Relaxed structures: P-4m2 AlGaAs2(112) [zincblende (110)] on Pmc21 AlGaN2(100) [wurtzite (11-20)]

2 cells of AlGaAs2(112) on 3 of AlGaN2(100), with [1-10] along [010]; the film is strained by −3.8% and −4.7% in the plane and +2.7% along its normal. The learned potential PET-MAD placed the film on the substrate, for up to three pairs of terminations. DFT then relaxed up to 6 Å on each side of the interface, with the rest of the substrate held and the rest of the film rigid, and the same atoms of each slab alone.

The strained slab of P-4m2 AlGaAs2(112) [zincblende (110)] alone (22 Al, 44 As and 22 Ga atoms), relaxed in r2SCAN+rVV10:
88
Lattice="0 5.4351 0 -15.2632 0 0 0 0 34.56" pbc="T T F"
As -14.343 1.697 6.719
As -10.537 1.679 6.708
As -6.711 1.697 6.719
As -2.906 1.678 6.708
Ga -12.431 2.905 7.438
Al -8.632 2.896 7.428
Ga -4.799 2.905 7.438
Al -1 2.896 7.428
Al -14.352 0.638 8.936
Al -6.72 0.638 8.936
Ga -10.522 0.632 8.95
Ga -2.89 0.631 8.95
As -12.441 4.632 9.097
As -8.616 4.615 9.093
As -4.81 4.631 9.097
As -0.985 4.615 9.093
As -14.337 1.863 11.078
As -10.533 1.877 11.077
As -6.705 1.863 11.078
As -2.901 1.877 11.077
Al -12.439 3.315 11.138
Ga -8.614 3.303 11.144
Al -4.808 3.315 11.138
Ga -0.983 3.303 11.144
Ga -14.331 0.6 13.172
Al -10.525 0.619 13.164
Ga -6.699 0.6 13.172
Al -2.893 0.619 13.164
As -12.418 4.612 13.173
As -8.623 4.628 13.162
As -4.786 4.612 13.173
As -0.992 4.628 13.162
As -14.354 1.91 15.218
As -10.517 1.895 15.229
As -6.723 1.91 15.218
As -2.885 1.895 15.229
Ga -12.43 3.317 15.228
Al -8.624 3.337 15.219
Ga -4.799 3.317 15.228
Al -0.993 3.337 15.219
Al -14.355 0.619 17.275
Ga -10.529 0.6 17.284
Al -6.723 0.619 17.275
Ga -2.898 0.6 17.284
As -12.453 4.628 17.274
As -8.616 4.612 17.285
As -4.822 4.628 17.274
As -0.985 4.612 17.285
As -14.347 1.895 19.34
As -10.553 1.91 19.329
As -6.715 1.895 19.34
As -2.921 1.91 19.329
Al -12.454 3.337 19.331
Ga -8.628 3.317 19.339
Al -4.822 3.337 19.331
Ga -0.997 3.317 19.339
Ga -14.359 0.6 21.395
Al -10.553 0.619 21.386
Ga -6.728 0.6 21.395
Al -2.921 0.619 21.386
As -12.446 4.612 21.396
As -8.652 4.628 21.385
As -4.814 4.612 21.396
As -1.02 4.628 21.385
Ga -12.455 3.295 23.418
Al -8.635 3.318 23.411
Ga -4.823 3.295 23.418
Al -1.004 3.318 23.411
As -14.372 1.869 23.474
As -10.535 1.874 23.466
As -6.74 1.869 23.474
As -2.903 1.874 23.466
As -8.628 4.63 25.449
As -0.997 4.63 25.449
As -12.463 4.612 25.458
As -4.831 4.612 25.458
Al -14.351 0.635 25.616
Ga -10.554 0.621 25.599
Al -6.72 0.635 25.616
Ga -2.923 0.621 25.599
Al -12.443 2.886 27.121
Ga -8.647 2.892 27.094
Al -4.811 2.886 27.121
Ga -1.016 2.892 27.094
As -14.368 1.696 27.829
As -10.537 1.671 27.837
As -6.737 1.696 27.829
As -2.906 1.671 27.837

The interface (58 Al, 44 As, 58 Ga and 72 N atoms), relaxed in r2SCAN+rVV10:
232
Lattice="0 5.4351 0 -15.2632 0 0 0 0 53.76" pbc="T T F"
N -14.648 0.947 6.922
N -9.56 0.947 6.922
N -4.472 0.947 6.922
N -12.105 4.485 6.922
N -7.017 4.485 6.922
N -1.93 4.485 6.922
Ga -12.839 0.736 7.102
Ga -7.752 0.736 7.102
Ga -2.664 0.736 7.102
Ga -10.296 4.695 7.102
Ga -5.208 4.695 7.102
Ga -0.12 4.695 7.102
Al -15.259 1.836 8.43
Al -10.171 1.836 8.43
Al -5.084 1.836 8.43
Al -12.718 3.597 8.429
Al -7.631 3.597 8.429
Al -2.543 3.597 8.429
N -12.06 1.845 8.455
N -6.972 1.845 8.455
N -1.884 1.845 8.455
N -14.607 3.588 8.456
N -9.519 3.588 8.456
N -4.431 3.588 8.456
N -14.685 0.953 10.032
N -9.597 0.953 10.032
N -4.509 0.953 10.032
N -12.142 4.481 10.031
N -7.054 4.481 10.031
N -1.966 4.481 10.031
Ga -12.723 0.906 10.055
Ga -7.635 0.906 10.055
Ga -2.547 0.906 10.055
Ga -10.18 4.528 10.056
Ga -5.092 4.528 10.056
Ga -0.004 4.528 10.056
N -12.069 1.85 11.605
Al -10.177 1.818 11.606
N -6.981 1.85 11.605
Al -5.09 1.818 11.606
N -1.894 1.85 11.605
Al -0.002 1.818 11.606
N -14.614 3.585 11.605
Al -12.722 3.617 11.606
N -9.526 3.585 11.605
Al -7.634 3.617 11.606
N -4.438 3.585 11.605
Al -2.546 3.617 11.606
N -14.683 0.944 13.174
Ga -12.722 0.915 13.174
N -9.595 0.944 13.174
Ga -7.634 0.915 13.174
N -4.507 0.944 13.174
Ga -2.546 0.915 13.174
N -12.139 4.491 13.174
Ga -10.178 4.52 13.174
N -7.051 4.491 13.174
Ga -5.09 4.52 13.174
N -1.963 4.491 13.174
Ga -0.002 4.52 13.174
Al -10.176 1.816 14.745
Al -5.088 1.816 14.745
Al 0 1.816 14.745
N -12.064 1.854 14.745
N -6.976 1.854 14.745
N -1.889 1.854 14.745
N -14.608 3.581 14.745
Al -12.72 3.619 14.745
N -9.52 3.581 14.745
Al -7.632 3.619 14.745
N -4.433 3.581 14.745
Al -2.544 3.619 14.745
N -14.683 0.944 16.316
Ga -12.722 0.915 16.316
N -9.595 0.944 16.316
Ga -7.634 0.915 16.316
N -4.507 0.944 16.316
Ga -2.546 0.915 16.316
N -12.139 4.491 16.316
Ga -10.178 4.52 16.316
N -7.051 4.491 16.316
Ga -5.09 4.52 16.316
N -1.963 4.491 16.316
Ga -0.002 4.52 16.316
Al -10.176 1.816 17.886
Al -5.088 1.816 17.886
Al 0 1.816 17.886
N -12.064 1.854 17.886
N -6.976 1.854 17.886
N -1.889 1.854 17.886
N -14.608 3.581 17.886
Al -12.72 3.619 17.886
N -9.52 3.581 17.886
Al -7.632 3.619 17.886
N -4.433 3.581 17.886
Al -2.544 3.619 17.886
N -14.671 0.918 19.416
N -4.511 0.93 19.441
Ga -5.093 4.516 19.439
Ga -0.012 4.511 19.428
Ga -12.718 0.926 19.468
Ga -7.624 0.921 19.465
Ga -2.552 0.9 19.475
N -9.588 0.965 19.475
N -12.121 4.507 19.467
Ga -10.17 4.538 19.462
N -7.062 4.496 19.462
N -1.965 4.477 19.467
N -14.599 3.539 20.928
Al -15.259 1.783 20.96
Al -5.078 1.797 21.018
Al -10.169 1.865 21.024
Al -12.725 3.648 21.042
Al -7.619 3.63 21.044
N -4.449 3.557 20.953
Al -2.57 3.578 21.035
N -1.894 1.803 21.093
N -12.05 1.882 21.057
N -6.985 1.852 21.058
N -9.518 3.635 21.081
N -14.619 0.792 22.444
Ga -0.044 4.427 22.507
Ga -7.614 0.915 22.63
N -4.536 0.869 22.556
Ga -12.691 0.964 22.643
N -9.58 1.035 22.637
N -1.969 4.426 22.616
N -7.059 4.495 22.619
Ga -5.062 4.458 22.58
N -12.092 4.553 22.648
Ga -10.162 4.611 22.636
Ga -2.589 0.82 22.688
Al -15.25 1.764 23.825
N -14.607 3.361 23.84
N -4.385 3.409 23.927
Al -5.107 1.793 24.131
Al -10.162 2.025 24.099
Al -2.599 3.443 24.14
Al -12.896 3.682 24.131
Al -7.499 3.643 24.22
N -1.747 1.71 24.314
N -7.094 1.822 24.281
N -11.99 2.024 24.252
N -9.447 3.768 24.343
As -9.881 5.108 25.789
Al -7.682 1.019 25.896
As -14.028 5.191 25.91
Al -1.234 0.988 26.011
Ga -12.115 1.066 25.966
Ga -4.417 0.572 26.08
As -6.37 4.547 26.195
As -2.531 4.55 26.306
Al -14.011 3.78 27.939
As -8.287 2.082 28.034
As -11.974 2.413 27.979
Ga -9.992 3.761 28.019
As -0.54 2.152 28.06
As -4.448 1.963 28.175
Al -6.328 3.425 28.262
Ga -2.55 3.402 28.357
Ga -0.533 0.865 30.143
Al -12.042 0.995 30.067
As -13.886 4.88 30.127
As -10.164 4.931 30.139
Al -4.422 0.813 30.235
Ga -8.234 0.864 30.17
As -6.34 4.846 30.207
As -2.471 4.893 30.228
As -12.013 2.155 32.231
As -8.218 2.17 32.221
As -4.381 2.155 32.231
As -0.587 2.17 32.221
Ga -13.926 3.578 32.231
Al -10.12 3.597 32.222
Ga -6.294 3.578 32.231
Al -2.488 3.597 32.222
Ga -12.025 0.86 34.286
Al -8.219 0.88 34.278
Ga -4.393 0.86 34.286
Al -0.587 0.88 34.278
As -13.949 4.888 34.276
As -10.112 4.873 34.287
As -6.317 4.888 34.276
As -2.48 4.873 34.287
As -12.048 2.17 36.332
As -8.211 2.155 36.343
As -4.417 2.17 36.332
As -0.579 2.155 36.343
Al -13.95 3.597 36.333
Ga -10.124 3.578 36.342
Al -6.318 3.597 36.333
Ga -2.492 3.578 36.342
Al -12.049 0.88 38.389
Ga -8.223 0.86 38.398
Al -4.417 0.88 38.389
Ga -0.592 0.86 38.398
As -13.942 4.873 38.398
As -10.147 4.888 38.388
As -6.31 4.873 38.398
As -2.516 4.888 38.388
As -8.246 2.17 40.443
As -0.615 2.17 40.443
Al -10.148 3.597 40.445
Al -2.516 3.597 40.445
As -12.041 2.155 40.454
As -4.409 2.155 40.454
Ga -13.954 3.578 40.453
Ga -6.322 3.578 40.453
Ga -12.05 0.838 42.476
Ga -4.418 0.838 42.476
Al -8.23 0.861 42.469
Al -0.598 0.861 42.469
As -13.967 4.847 42.532
As -6.335 4.847 42.532
As -10.13 4.851 42.524
As -2.498 4.851 42.524
As -12.057 2.155 44.517
As -8.223 2.173 44.507
As -4.426 2.155 44.517
As -0.591 2.173 44.507
Al -13.946 3.613 44.675
Ga -10.149 3.598 44.658
Al -6.314 3.613 44.675
Ga -2.518 3.598 44.658
Al -12.037 0.429 46.179
Ga -8.242 0.435 46.152
Al -4.406 0.429 46.179
Ga -0.61 0.435 46.152
As -10.132 4.649 46.895
As -2.5 4.649 46.895
As -13.963 4.674 46.887
As -6.332 4.674 46.887
